Relaxed structures from a DFT study of a Si dangling bond (backed by three Si) near the interface of HfO2 on Si(001)

They can include metastable forms and reference structures, such as a clean host or a free molecule. Learned potentials proposed many of the starting structures, and made any amorphous part.

A reaction's end (H4Hf39O90Si104), relaxed in r2SCAN:
237
Lattice="10.8885 0 0 0 10.8885 0 -0.3885 -0.5417 31.6355" pbc="T T T"
O 1.307 9.316 0.155
Si 7.357 3.052 0.341
O 1.105 4.085 0.332
Si 7.61 8.352 0.383
Si 0.142 10.455 0.383
Si 5.374 10.723 0.442
Si 0.194 5.39 0.541
Si 2.389 3.053 0.551
Si 5.826 4.911 0.667
Si 2.432 8.252 0.673
H 9.851 4.948 1.43
Si 1.209 1.282 1.661
Si 9.298 9.462 1.675
Si 6.54 1.382 1.823
Si 8.94 3.754 1.944
Si 3.967 4.09 1.914
Si 6.653 6.738 1.876
Si 3.934 9.521 1.888
Si 1.228 6.81 2.022
Si 7.976 -0.029 3.088
Si 10.663 2.569 3.091
Si 2.512 -0.006 3.179
Si 5.256 8.089 3.214
Si 10.582 8.132 3.191
Si 5.176 2.624 3.275
Si 2.588 5.398 3.288
Si 7.942 5.395 3.317
Si 9.318 1.274 4.532
Si 1.126 3.993 4.499
Si 1.118 9.496 4.519
Si 6.636 9.493 4.506
Si 3.833 1.295 4.625
Si 6.54 4.019 4.613
Si 9.34 6.742 4.619
Si 3.89 6.788 4.633
Si 5.258 -0.067 5.906
Si 10.665 -0.058 5.922
Si 2.47 2.674 5.933
Si 7.966 2.659 5.906
Si 10.721 5.373 5.92
Si 2.485 8.148 5.92
Si 7.959 8.135 5.915
Si 5.218 5.396 5.982
Si 1.129 1.31 7.287
Si 6.606 1.299 7.285
Si 3.842 4.029 7.315
Si 9.334 4.025 7.263
Si 1.169 6.749 7.3
Si 6.609 6.777 7.287
Si 3.882 9.48 7.269
Si 9.316 9.472 7.301
Si 2.525 -0.04 8.614
Si 5.24 2.665 8.648
Si 10.68 2.681 8.646
Si 7.988 5.409 8.61
Si 5.229 8.117 8.64
Si 7.959 -0.055 8.669
Si 2.518 5.4 8.692
Si 10.681 8.109 8.654
Si 3.86 1.303 10.007
Si 9.333 1.327 10.009
Si 1.146 4.024 10.038
Si 6.628 4.063 9.966
Si 9.328 6.737 10.021
Si 3.909 6.758 10.034
Si 1.187 9.483 9.981
Si 6.574 9.47 10.021
Si 10.737 -0.024 11.334
Si 7.992 2.734 11.338
Si 5.205 -0.051 11.38
Si 2.52 2.661 11.394
Si 5.283 5.381 11.374
Si 10.696 5.396 11.407
Si 2.541 8.137 11.362
Si 7.923 8.072 11.36
Si 6.562 1.413 12.625
Si 9.335 9.479 12.585
Si 3.917 4.018 12.724
Si 1.222 6.756 12.723
Si 1.174 1.307 12.792
Si 9.341 4.043 12.791
Si 6.604 6.712 12.806
Si 3.863 9.47 12.788
Si 7.974 0.035 13.808
Si 10.675 8.137 13.958
Si 5.258 2.685 14.132
Si 2.632 5.404 14.094
Si 5.205 8.073 14.142
Si 2.529 -0.042 14.193
Si -0.142 2.715 14.166
Si 7.981 5.359 14.207
Si 6.674 9.582 15.152
Si 9.229 1.308 15.303
Si 9.458 6.754 15.413
Si 1.109 9.407 15.431
Si 1.301 4.08 15.514
Si 3.953 1.292 15.564
Si 6.583 4.012 15.608
Si 3.911 6.713 15.64
Si 8.11 8.337 16.436
Si 10.323 10.595 16.562
Si 5.548 -0.023 16.75
Si 0.33 5.855 16.718
Si 1.974 7.609 16.663
Si 7.675 2.285 16.789
Si 2.906 2.954 16.888
Si 5.136 5.198 17.108
O 9.175 9.48 17.201
O 6.63 1.1 17.329
O 6.975 7.644 17.33
O 4.024 4.011 17.568
O 10.591 0.421 18.023
H 8.378 2.831 17.976
O 5.002 9.884 17.963
H 2.16 8.037 18.068
O -0.017 5.407 18.229
O 2.343 2.311 18.278
O 5.727 5.753 18.533
Hf 5.977 8.001 19.038
Hf 9.232 10.232 19.314
O 7.721 8.983 19.403
Hf 1 1.399 19.468
O 1.681 10.296 19.545
O 3.914 7.894 19.582
Hf 3.686 10.006 19.711
O 10.581 2.842 19.789
O 8.583 6.151 19.845
O 8.094 0.906 19.882
O 4.343 1.067 19.928
O 5.987 3.018 20.03
Hf 10.121 4.862 19.979
Hf 3.955 3.174 20.214
O 10.121 8.746 20.309
Hf 6.84 4.958 20.447
O 2.497 4.565 20.485
O 5.501 9.732 20.624
O 8.515 3.78 20.667
O 6.524 7.127 20.744
O 10.494 0.38 20.788
Hf 6.259 0.9 20.776
O 2.101 1.978 21.068
O 4.83 5.064 21.061
Hf 3.357 6.626 21.146
Hf 8.388 7.855 21.172
Hf 9.222 2.013 21.39
O 0.364 5.289 21.545
Hf 0.873 9.589 21.482
O 1.54 7.656 21.578
O 2.965 10.078 21.639
O 7.645 9.908 21.881
O 7.321 1.947 22.188
O 4.069 2.884 22.244
Hf 1.679 3.821 22.285
O 4.436 7.682 22.339
O 9.159 6.364 22.413
O 6.919 4.952 22.498
O 5.26 0.475 22.648
O -0.208 2.837 22.561
Hf 3.214 0.875 22.753
Hf 5.714 9.131 22.767
O 3.057 5.442 22.938
O 10.213 8.754 22.858
Hf 0.184 6.782 22.999
Hf 5.037 4.537 23.231
O 7.435 7.976 23.243
O 1.102 -0.225 23.263
O 9.244 0.786 23.399
O 2.059 2.276 23.683
Hf 8.643 9.772 23.716
Hf 7.861 6.022 24.017
Hf 0.232 1.494 24.094
Hf 6.807 1.5 24.103
O 0.889 5.057 24.059
O 1.665 7.748 24.343
O 6.011 3.262 24.415
O 6.71 10.37 24.429
O 3.335 -0.23 24.503
O 5.753 6.01 24.515
O 9.962 6.673 24.835
O 4.996 8.62 24.766
Hf 2.645 6.011 24.954
O 3.698 4.261 25.105
O 8.578 4.434 25.211
Hf 1.696 9.595 25.273
O 0.285 2.877 25.544
O 5.162 1.351 25.612
O 8.898 9.635 25.706
O 0.757 0.415 25.799
O 8.022 1.531 25.768
Hf 10.551 4.821 25.76
O 7.684 7.06 25.841
Hf 4.807 10.298 25.933
Hf 5.705 7.275 26.096
Hf 4.421 3.013 26.424
O 3.684 6.875 26.48
O 1.443 5.68 26.553
Hf 9.442 7.796 26.565
O 0.39 8.718 26.734
Hf 7.833 3.301 26.847
O 3.079 9.531 26.804
O 5.983 4.199 26.913
O 6.264 9.208 27.057
Hf 8.051 -0.126 27.329
O 2.546 2.703 27.342
Hf 0.516 1.842 27.366
O 9.807 3.399 27.351
O 9.935 6.01 27.502
O 9.861 0.512 27.863
O 4.56 0.338 27.985
O 7.165 1.718 28.041
Hf 2.381 6.707 28.122
O 6.145 6.742 28.107
O 8.944 8.911 28.214
O 1.47 0.25 28.566
O 3.719 5.298 28.627
Hf -0.018 9.73 28.685
O 4.774 2.962 28.781
O 7.881 4.363 28.753
Hf 3.178 9.993 28.841
Hf 5.895 4.905 28.9
Hf 10.114 4.651 28.991
O 1.679 8.495 29.015
O 0.565 3.017 29.083
Hf 2.554 3.646 29.142
O 6.979 -0.447 29.202
O 1.255 5.396 29.198
O 4.383 8.436 29.226
Hf 6.363 8.487 29.177
Hf 5.75 1.213 29.347
O 7.464 7.336 30.491
O 10.217 10.235 30.504
O 4.434 -0.037 30.659
O 2.75 2.466 30.75
O 5.286 4.946 30.792
O 9.852 5.241 30.892
H 2.675 6.995 31.168
O 6.074 9.004 31.595

A reaction's end (H4Hf39O90Si104), relaxed in r2SCAN:
237
Lattice="10.8885 0 0 0 10.8885 0 -0.3885 -0.5417 31.6355" pbc="T T T"
O 1.245 9.269 0.161
O 1.088 4.097 0.275
Si 7.447 2.972 0.355
Si 7.616 8.395 0.38
Si 0.11 10.435 0.383
Si 5.319 10.705 0.427
Si 2.291 3.025 0.527
Si 6.157 4.965 0.581
Si 10.767 5.145 0.65
Si 2.332 8.165 0.684
H 4.561 4.807 1.129
Si 1.165 1.258 1.666
Si 9.278 9.48 1.699
Si 6.495 1.369 1.8
Si 9.149 3.929 1.805
Si 3.869 9.472 1.849
Si 6.701 6.797 1.912
Si 1.058 6.704 1.963
Si 3.709 3.934 2.128
Si 7.941 -0.015 3.09
Si 10.627 2.583 3.087
Si 2.509 -0.012 3.162
Si 5.216 8.094 3.204
Si 10.578 8.139 3.195
Si 5.214 2.617 3.305
Si 8.034 5.417 3.267
Si 2.457 5.45 3.354
Si 9.299 1.284 4.527
Si 1.077 3.966 4.542
Si 1.112 9.505 4.514
Si 6.611 9.492 4.501
Si 3.821 1.29 4.626
Si 6.59 4.063 4.574
Si 3.868 6.791 4.636
Si 9.34 6.772 4.638
Si 5.246 -0.067 5.911
Si 10.652 -0.052 5.912
Si 2.463 2.669 5.945
Si 7.961 2.673 5.9
Si 10.696 5.382 5.944
Si 7.939 8.144 5.92
Si 2.474 8.161 5.924
Si 5.225 5.398 5.957
Si 1.114 1.308 7.29
Si 6.599 1.31 7.279
Si 3.85 4.032 7.303
Si 9.314 4.032 7.277
Si 1.164 6.755 7.305
Si 6.592 6.783 7.286
Si 3.868 9.488 7.277
Si 9.306 9.481 7.297
Si 2.511 -0.035 8.621
Si 5.234 2.669 8.647
Si 10.672 2.688 8.648
Si 7.969 5.418 8.616
Si 5.218 8.124 8.643
Si 7.954 -0.043 8.665
Si 2.522 5.405 8.684
Si 10.671 8.116 8.654
Si 3.852 1.31 10.007
Si 9.327 1.334 10.011
Si 1.145 4.031 10.033
Si 6.618 4.068 9.971
Si 9.32 6.744 10.02
Si 3.903 6.763 10.036
Si 1.177 9.486 9.985
Si 6.569 9.479 10.017
Si 10.73 -0.018 11.336
Si 7.987 2.741 11.339
Si 5.2 -0.044 11.377
Si 2.515 2.668 11.393
Si 5.276 5.388 11.378
Si 10.693 5.402 11.402
Si 2.534 8.142 11.363
Si 7.918 8.082 11.359
Si 6.558 1.419 12.624
Si 9.33 9.485 12.587
Si 3.911 4.024 12.725
Si 1.217 6.761 12.723
Si 1.169 1.314 12.792
Si 9.34 4.05 12.79
Si 6.601 6.72 12.806
Si 3.86 9.476 12.786
Si 7.972 0.044 13.809
Si 10.672 8.142 13.958
Si 5.254 2.69 14.13
Si 2.629 5.411 14.095
Si 5.203 8.081 14.142
Si 2.526 -0.036 14.19
Si -0.145 2.723 14.167
Si 7.98 5.366 14.204
Si 6.673 9.588 15.151
Si 9.228 1.315 15.305
Si 9.459 6.758 15.414
Si 1.108 9.412 15.427
Si 1.299 4.086 15.515
Si 3.952 1.296 15.561
Si 6.582 4.018 15.603
Si 3.911 6.719 15.639
Si 8.112 8.344 16.433
Si 10.325 10.601 16.561
Si 5.548 -0.017 16.748
Si 0.333 5.861 16.72
Si 1.975 7.616 16.662
Si 7.673 2.292 16.79
Si 2.908 2.959 16.886
Si 5.139 5.203 17.104
O 9.179 9.485 17.198
O 6.625 1.108 17.328
O 6.976 7.649 17.324
O 4.026 4.016 17.563
O 10.6 0.42 18.022
H 8.371 2.844 17.976
O 5.004 9.888 17.96
H 2.163 8.046 18.067
O -0.007 5.412 18.233
O 2.349 2.315 18.277
O 5.734 5.755 18.528
Hf 5.985 8.005 19.036
Hf 9.244 10.229 19.316
O 7.736 8.979 19.397
Hf 1.012 1.398 19.468
O 1.69 10.295 19.546
O 3.923 7.896 19.581
Hf 3.695 10.008 19.711
O 10.594 2.843 19.787
O 8.597 6.151 19.845
O 8.107 0.906 19.871
O 4.349 1.07 19.922
O 5.997 3.018 20.022
Hf 10.137 4.864 19.984
Hf 3.963 3.176 20.211
O 10.134 8.745 20.315
Hf 6.853 4.959 20.438
O 2.508 4.568 20.486
O 5.517 9.736 20.616
O 8.527 3.78 20.66
O 6.535 7.128 20.737
O 10.505 0.38 20.789
Hf 6.269 0.909 20.761
O 2.111 1.98 21.067
O 4.844 5.062 21.056
Hf 3.371 6.626 21.148
Hf 8.4 7.851 21.17
Hf 9.237 2.013 21.384
Hf 0.885 9.589 21.487
O 0.38 5.289 21.553
O 1.557 7.657 21.583
O 2.979 10.081 21.64
O 7.669 9.9 21.873
O 7.337 1.945 22.17
O 4.078 2.887 22.241
Hf 1.694 3.823 22.291
O 4.454 7.685 22.333
O 9.181 6.369 22.417
O 6.939 4.967 22.485
O 5.276 0.479 22.637
O -0.196 2.837 22.561
Hf 3.228 0.88 22.752
Hf 5.732 9.136 22.754
O 3.076 5.442 22.941
O 10.237 8.755 22.87
Hf 0.206 6.783 23.008
Hf 5.062 4.535 23.225
O 7.449 7.974 23.239
O 1.112 -0.221 23.264
O 9.248 0.788 23.401
O 2.07 2.277 23.685
Hf 8.66 9.767 23.716
Hf 7.882 6.021 24.014
Hf 0.241 1.497 24.098
Hf 6.836 1.496 24.087
O 0.911 5.057 24.069
O 6.063 3.264 24.374
O 1.691 7.744 24.354
O 6.722 10.366 24.419
O 3.343 -0.22 24.503
O 5.767 6.011 24.51
O 9.985 6.674 24.842
O 5 8.629 24.755
Hf 2.672 6.004 24.961
O 3.721 4.245 25.108
O 8.604 4.437 25.213
Hf 1.707 9.597 25.274
O 0.298 2.88 25.548
O 5.178 1.362 25.589
O 8.912 9.637 25.705
O 0.773 0.421 25.803
O 8.043 1.522 25.766
Hf -0.313 4.829 25.776
O 7.7 7.068 25.829
Hf 4.819 10.308 25.922
Hf 5.722 7.292 26.075
Hf 4.416 2.991 26.436
O 3.717 6.86 26.492
O 1.471 5.684 26.562
Hf 9.457 7.793 26.571
O 0.399 8.727 26.737
Hf 7.86 3.297 26.832
O 3.095 9.529 26.796
O 5.992 4.176 26.879
O 6.281 9.225 27.046
Hf 8.064 -0.125 27.322
Hf 0.527 1.847 27.372
O 2.553 2.712 27.362
O 9.832 3.402 27.366
O 9.949 6.016 27.512
O 9.874 0.515 27.866
O 4.565 0.357 27.971
O 7.167 1.718 28.032
Hf 2.409 6.716 28.135
O 6.18 6.756 28.082
O 8.951 8.918 28.212
O 1.484 0.252 28.572
O 7.885 4.363 28.711
O 3.735 5.313 28.686
Hf -0.008 9.734 28.687
O 4.783 2.975 28.791
Hf 5.93 4.913 28.832
Hf 3.193 9.995 28.835
Hf 10.149 4.654 29.021
O 1.693 8.5 29.018
O 0.588 3.005 29.104
O 6.981 -0.442 29.204
Hf 2.561 3.655 29.168
O 1.262 5.401 29.194
O 4.395 8.427 29.199
Hf 6.378 8.495 29.165
Hf 5.763 1.221 29.344
O 7.497 7.385 30.494
O 10.212 10.241 30.503
O 4.406 -0.05 30.634
O 2.799 2.512 30.811
O 5.475 5.011 30.766
O 9.759 5.15 30.901
H 2.607 6.942 31.173
O 6.052 9.012 31.591

A reaction's end (H4Hf39O90Si104), relaxed in r2SCAN:
237
Lattice="10.8885 0 0 0 10.8885 0 -0.3885 -0.5417 31.6355" pbc="T T T"
O 6.5 9.62 0.047
O 1.299 9.309 0.15
O 1.187 4.144 0.292
Si 5.151 10.487 0.31
Si 7.426 3.085 0.354
Si 7.636 8.386 0.414
Si 0.154 10.467 0.385
Si 2.406 3.072 0.555
Si 5.864 4.924 0.67
Si 10.818 5.138 0.655
Si 2.313 8.138 0.674
H 5.607 0.762 1.307
Si 1.222 1.305 1.661
Si 9.326 9.49 1.699
Si 9.183 3.938 1.81
Si 3.992 4.12 1.916
Si 6.688 6.759 1.875
Si 3.836 9.391 1.905
Si 6.752 1.645 2.036
Si 1.074 6.702 1.988
Si 8.03 -0.011 3.136
Si 10.679 2.606 3.093
Si 2.537 0.018 3.165
Si 5.288 8.089 3.222
Si 10.614 8.16 3.212
Si 2.578 5.435 3.264
Si 8.058 5.44 3.252
Si 5.207 2.747 3.372
Si 1.163 4.006 4.5
Si 1.153 9.527 4.526
Si 6.645 9.521 4.516
Si 3.87 1.313 4.625
Si 9.369 1.317 4.558
Si 6.641 4.123 4.624
Si 3.897 6.8 4.627
Si 9.364 6.788 4.635
Si 5.283 -0.039 5.922
Si 10.703 -0.031 5.938
Si 2.5 2.691 5.936
Si 8.005 2.7 5.917
Si 10.751 5.399 5.915
Si 2.515 8.174 5.923
Si 7.975 8.166 5.928
Si 5.262 5.447 5.985
Si 1.16 1.338 7.301
Si 6.638 1.334 7.288
Si 3.886 4.052 7.304
Si 9.37 4.06 7.273
Si 1.196 6.772 7.3
Si 6.628 6.822 7.309
Si 3.905 9.506 7.279
Si 9.342 9.5 7.306
Si 2.549 -0.016 8.625
Si 8.011 5.438 8.615
Si 7.987 -0.025 8.672
Si 5.267 2.69 8.653
Si 10.709 2.71 8.655
Si 2.551 5.421 8.683
Si 10.705 8.129 8.657
Si 5.25 8.153 8.66
Si 3.885 1.328 10.013
Si 9.359 1.354 10.014
Si 1.178 4.051 10.04
Si 6.653 4.088 9.971
Si 3.93 6.779 10.038
Si 9.351 6.761 10.027
Si 1.207 9.504 9.985
Si 6.599 9.503 10.03
Si -0.132 -0.003 11.338
Si 8.013 2.756 11.342
Si 5.226 -0.025 11.387
Si 2.542 2.683 11.398
Si 5.303 5.402 11.378
Si 10.719 5.417 11.409
Si 7.943 8.096 11.364
Si 2.558 8.155 11.366
Si 6.581 1.437 12.631
Si 9.354 9.501 12.589
Si 3.938 4.039 12.729
Si 1.24 6.776 12.729
Si 1.192 1.328 12.795
Si 9.362 4.064 12.794
Si 6.623 6.733 12.809
Si 3.881 9.49 12.79
Si 7.989 0.053 13.812
Si 10.689 8.155 13.961
Si 5.272 2.703 14.138
Si 2.648 5.421 14.098
Si 5.219 8.09 14.144
Si 2.543 -0.025 14.194
Si -0.127 2.732 14.17
Si 7.997 5.375 14.208
Si 6.686 9.599 15.153
Si 9.242 1.326 15.307
Si 9.472 6.77 15.414
Si 1.123 9.424 15.432
Si 1.314 4.096 15.518
Si 3.965 1.307 15.566
Si 6.598 4.028 15.611
Si 3.925 6.73 15.643
Si 8.118 8.348 16.434
Si 10.332 -0.282 16.559
Si 0.343 5.87 16.719
Si 1.986 7.625 16.664
Si 5.556 -0.012 16.751
Si 7.684 2.297 16.794
Si 2.916 2.966 16.893
Si 5.147 5.208 17.107
O 9.185 9.49 17.199
O 6.638 1.112 17.332
O 6.981 7.654 17.326
O 4.033 4.023 17.571
O 10.597 0.429 18.022
H 8.384 2.843 17.983
O 5.007 9.892 17.962
H 2.166 8.055 18.069
O -0.007 5.419 18.23
O 2.356 2.322 18.287
O 5.739 5.761 18.533
Hf 5.98 8.005 19.034
Hf 9.238 10.231 19.308
O 7.726 8.984 19.402
Hf 1.004 1.398 19.465
O 1.679 10.294 19.542
O 3.915 7.89 19.578
Hf 3.684 10.001 19.706
O 10.586 2.843 19.786
O 8.586 6.154 19.842
O 8.096 0.901 19.872
O 4.338 1.063 19.927
O 5.984 3.016 20.02
Hf 10.123 4.864 19.972
Hf 3.951 3.17 20.204
O 10.125 8.744 20.305
Hf 6.838 4.96 20.435
O 2.49 4.558 20.484
O 5.5 9.727 20.617
O 8.513 3.78 20.651
O 6.525 7.131 20.741
O 10.495 0.379 20.786
Hf 6.258 0.897 20.764
O 4.825 5.059 21.05
O 2.098 1.971 21.069
Hf 3.352 6.618 21.14
Hf 8.391 7.853 21.169
Hf 9.221 2.014 21.377
O 0.359 5.283 21.545
Hf 0.87 9.582 21.48
O 1.536 7.649 21.58
O 2.963 10.075 21.637
O 7.64 9.905 21.882
O 7.323 1.943 22.168
O 4.066 2.877 22.238
Hf 1.671 3.812 22.283
O 4.432 7.674 22.329
O 9.155 6.359 22.413
O 6.916 4.964 22.481
O 5.263 0.473 22.64
O -0.214 2.827 22.561
Hf 3.217 0.875 22.746
Hf 5.71 9.122 22.753
O 3.053 5.428 22.935
O 10.201 8.744 22.854
Hf 0.178 6.772 23.002
Hf 5.042 4.522 23.221
O 7.428 7.972 23.242
O 1.089 -0.245 23.267
O 9.226 0.782 23.406
O 2.051 2.264 23.681
Hf 8.636 9.762 23.717
Hf 7.852 6.017 24.011
Hf 0.224 1.48 24.092
Hf 6.816 1.497 24.084
O 0.878 5.041 24.057
O 1.659 7.729 24.348
O 6.062 3.269 24.373
O 6.693 10.364 24.435
O 3.326 -0.235 24.495
O 5.736 6.002 24.506
O 9.951 6.661 24.836
O 4.98 8.612 24.752
Hf 2.638 5.979 24.947
O 3.695 4.228 25.107
O 8.562 4.43 25.208
Hf 1.691 9.582 25.264
O 0.266 2.86 25.545
O 5.145 1.369 25.579
O 8.893 9.627 25.705
O 0.75 0.4 25.799
O 8.011 1.517 25.773
Hf 10.529 4.804 25.766
O 7.665 7.055 25.835
Hf 4.819 10.304 25.9
Hf 5.682 7.265 26.08
Hf 4.376 2.983 26.454
O 1.423 5.648 26.539
O 3.666 6.846 26.482
Hf 9.427 7.776 26.564
O 0.379 8.7 26.737
Hf 7.802 3.305 26.836
O 3.094 9.504 26.779
O 5.94 4.182 26.897
O 6.266 9.21 27.035
Hf 8.037 -0.12 27.31
Hf 0.491 1.83 27.368
O 2.507 2.693 27.367
O 9.781 3.384 27.354
O 9.91 5.997 27.506
O 9.848 0.488 27.867
O 4.549 0.351 27.959
O 7.133 1.719 28.032
Hf 2.325 6.664 28.104
O 6.122 6.733 28.092
O 8.911 8.891 28.214
O 1.461 0.222 28.555
O 7.835 4.356 28.727
O 3.673 5.287 28.652
Hf -0.03 9.713 28.685
O 4.751 2.957 28.781
Hf 3.175 9.965 28.791
Hf 5.856 4.895 28.886
Hf 10.084 4.627 29.02
O 1.693 8.468 28.998
O 0.53 2.979 29.102
Hf 6.427 8.481 29.128
O 6.964 -0.437 29.194
Hf 2.504 3.63 29.175
O 1.201 5.373 29.185
Hf 5.734 1.211 29.34
O 4.46 8.498 29.296
O 7.484 7.402 30.514
O 10.22 10.231 30.502
O 4.357 -0.058 30.643
O 2.78 2.44 30.757
O 5.316 4.952 30.791
O 9.774 5.12 30.914
H 2.61 6.935 31.166

A reaction's end (H4Hf39O90Si104), relaxed in r2SCAN:
237
Lattice="10.8885 0 0 0 10.8885 0 -0.3885 -0.5417 31.6355" pbc="T T T"
O 1.335 9.345 0.156
O 1.196 4.144 0.271
Si 7.643 8.378 0.378
Si 0.165 10.475 0.397
Si 5.365 10.708 0.425
Si 2.411 3.069 0.536
Si 10.873 5.185 0.647
Si 7.451 3.174 0.729
Si 5.834 4.969 0.717
Si 2.398 8.215 0.682
Si 1.241 1.31 1.672
Si 9.331 9.473 1.689
Si 6.542 1.333 1.838
Si 9.309 4.021 1.92
Si 3.98 4.101 1.922
Si 6.701 6.79 1.89
Si 3.934 9.496 1.874
Si 1.146 6.742 1.964
Si 8.019 -0.024 3.106
Si 10.732 2.598 3.14
Si 2.556 0.011 3.17
Si 5.287 8.12 3.223
Si 10.633 8.147 3.196
Si 5.223 2.654 3.278
Si 2.592 5.438 3.267
Si 8.056 5.466 3.29
Si 9.36 1.298 4.537
Si 1.196 4.011 4.526
Si 1.162 9.518 4.516
Si 6.671 9.511 4.523
Si 3.879 1.311 4.623
Si 6.633 4.059 4.57
Si 3.917 6.801 4.619
Si 9.388 6.799 4.65
Si 5.296 -0.046 5.915
Si 10.704 -0.042 5.921
Si 2.53 2.691 5.949
Si 8.01 2.684 5.902
Si 5.274 5.412 5.949
Si 10.763 5.395 5.925
Si 2.523 8.165 5.917
Si 7.992 8.164 5.941
Si 1.167 1.327 7.286
Si 6.645 1.326 7.285
Si 9.373 4.047 7.264
Si 3.906 4.05 7.31
Si 1.208 6.769 7.303
Si 6.638 6.791 7.287
Si 3.915 9.497 7.271
Si 9.356 9.499 7.313
Si 2.555 -0.027 8.617
Si 10.716 2.698 8.645
Si 8.018 5.424 8.61
Si 5.259 8.132 8.641
Si 7.994 -0.03 8.673
Si 5.281 2.683 8.655
Si 2.562 5.416 8.684
Si 10.715 8.125 8.66
Si 3.89 1.319 10.006
Si 9.366 1.348 10.013
Si 1.183 4.042 10.033
Si 6.663 4.079 9.974
Si 3.939 6.774 10.037
Si 9.357 6.752 10.021
Si 1.217 9.498 9.986
Si 6.604 9.487 10.018
Si -0.127 -0.011 11.337
Si 8.021 2.747 11.345
Si 5.229 -0.039 11.379
Si 2.546 2.674 11.394
Si 5.309 5.394 11.377
Si 10.724 5.407 11.404
Si 2.566 8.149 11.366
Si 7.948 8.085 11.359
Si 6.584 1.425 12.626
Si 9.357 9.492 12.585
Si 3.94 4.03 12.726
Si 1.244 6.768 12.726
Si 1.197 1.321 12.794
Si 9.367 4.057 12.794
Si 6.627 6.726 12.807
Si 3.885 9.483 12.79
Si 7.99 0.042 13.808
Si 10.691 8.146 13.959
Si 5.274 2.693 14.135
Si 2.649 5.412 14.096
Si 5.222 8.081 14.143
Si 2.546 -0.033 14.194
Si -0.123 2.724 14.169
Si 7.999 5.367 14.207
Si 6.685 9.591 15.153
Si 9.242 1.317 15.302
Si 9.471 6.764 15.413
Si 1.122 9.416 15.432
Si 1.314 4.09 15.518
Si 3.966 1.301 15.568
Si 6.598 4.02 15.61
Si 3.925 6.722 15.641
Si 8.115 8.34 16.435
Si 10.329 10.599 16.559
Si 0.341 5.864 16.72
Si 1.986 7.617 16.663
Si 5.556 -0.018 16.752
Si 7.686 2.289 16.791
Si 2.914 2.96 16.894
Si 5.146 5.202 17.108
O 9.181 9.484 17.201
O 6.642 1.103 17.331
O 6.979 7.648 17.329
O 4.032 4.017 17.574
O 10.587 0.428 18.021
H 8.39 2.831 17.979
O 5.004 9.888 17.963
H 2.167 8.047 18.067
O -0.014 5.415 18.231
O 2.35 2.322 18.29
O 5.734 5.756 18.535
Hf 5.973 8.001 19.034
Hf 9.224 10.233 19.308
O 7.714 8.985 19.404
Hf 0.991 1.399 19.463
O 1.67 10.295 19.54
O 3.906 7.89 19.577
Hf 3.674 10 19.704
O 10.571 2.841 19.786
O 8.575 6.152 19.845
O 8.082 0.901 19.881
O 4.327 1.063 19.929
O 5.972 3.015 20.029
Hf 10.112 4.861 19.973
Hf 3.938 3.171 20.202
O 10.112 8.746 20.302
Hf 6.827 4.958 20.443
O 2.478 4.559 20.482
O 5.486 9.728 20.622
O 8.501 3.778 20.657
O 6.515 7.131 20.746
O 10.483 0.379 20.784
Hf 6.244 0.898 20.772
O 2.083 1.97 21.07
O 4.813 5.062 21.051
Hf 3.335 6.619 21.136
Hf 8.382 7.853 21.171
Hf 9.207 2.012 21.383
O 0.347 5.282 21.545
Hf 0.856 9.583 21.477
O 1.52 7.65 21.577
O 2.949 10.073 21.634
O 7.625 9.903 21.884
O 7.307 1.945 22.182
O 4.045 2.884 22.237
Hf 1.663 3.813 22.285
O 4.419 7.671 22.328
O 9.139 6.354 22.415
O 6.9 4.948 22.493
O 5.243 0.474 22.644
O -0.225 2.831 22.559
Hf 3.198 0.872 22.744
O 10.184 8.743 22.85
Hf 5.699 9.117 22.751
O 3.035 5.44 22.932
Hf 0.162 6.772 23
Hf 5.017 4.534 23.22
O 7.417 7.97 23.244
O 1.074 -0.24 23.263
O 9.221 0.778 23.398
O 2.04 2.265 23.683
Hf 8.622 9.763 23.716
Hf 7.838 6.015 24.016
Hf 0.21 1.486 24.09
Hf 6.788 1.495 24.095
O 0.866 5.048 24.061
O 1.64 7.738 24.344
O 5.986 3.253 24.401
O 6.676 10.361 24.431
O 3.305 -0.244 24.493
O 5.73 5.999 24.512
O 9.938 6.664 24.839
O 4.97 8.596 24.753
Hf 2.621 6 24.95
O 3.667 4.248 25.09
O 8.55 4.426 25.213
Hf 1.662 9.585 25.267
O 0.255 2.868 25.542
O 5.135 1.342 25.596
O 8.868 9.624 25.706
O 0.73 0.408 25.797
O 8 1.521 25.765
Hf 10.52 4.812 25.769
O 7.656 7.051 25.841
Hf 4.79 10.28 25.895
Hf 5.679 7.262 26.096
Hf 4.388 3.002 26.406
O 1.416 5.668 26.548
O 3.666 6.838 26.49
Hf 9.414 7.779 26.572
O 0.355 8.715 26.732
Hf 7.805 3.294 26.849
O 3.06 9.494 26.787
O 5.946 4.194 26.895
O 6.235 9.205 27.05
Hf 8.017 -0.128 27.312
O 2.515 2.701 27.343
Hf 0.486 1.833 27.363
O 9.781 3.389 27.359
O 9.898 5.999 27.512
O 4.502 0.329 27.942
O 9.827 0.503 27.866
O 7.104 1.706 28.02
Hf 2.342 6.676 28.12
O 6.125 6.738 28.111
O 8.903 8.905 28.217
O 1.441 0.227 28.553
O 7.833 4.33 28.744
O 3.683 5.295 28.68
Hf -0.063 9.727 28.69
O 4.741 2.957 28.766
Hf 3.13 9.937 28.809
Hf 5.864 4.895 28.881
Hf 10.097 4.633 29.021
O 1.648 8.469 29.001
O 0.538 2.982 29.094
O 6.943 -0.439 29.192
Hf 2.514 3.627 29.157
O 1.208 5.375 29.184
O 4.387 8.447 29.243
Hf 6.37 8.484 29.177
Hf 5.643 1.171 29.279
O 7.494 7.356 30.487
O 10.215 10.242 30.517
O 4.433 -0.03 30.648
O 2.786 2.429 30.738
O 5.366 4.866 30.798
H 7.271 2.294 30.884
O 9.775 5.121 30.916
H 2.662 6.994 31.163
O 6.093 9.017 31.577
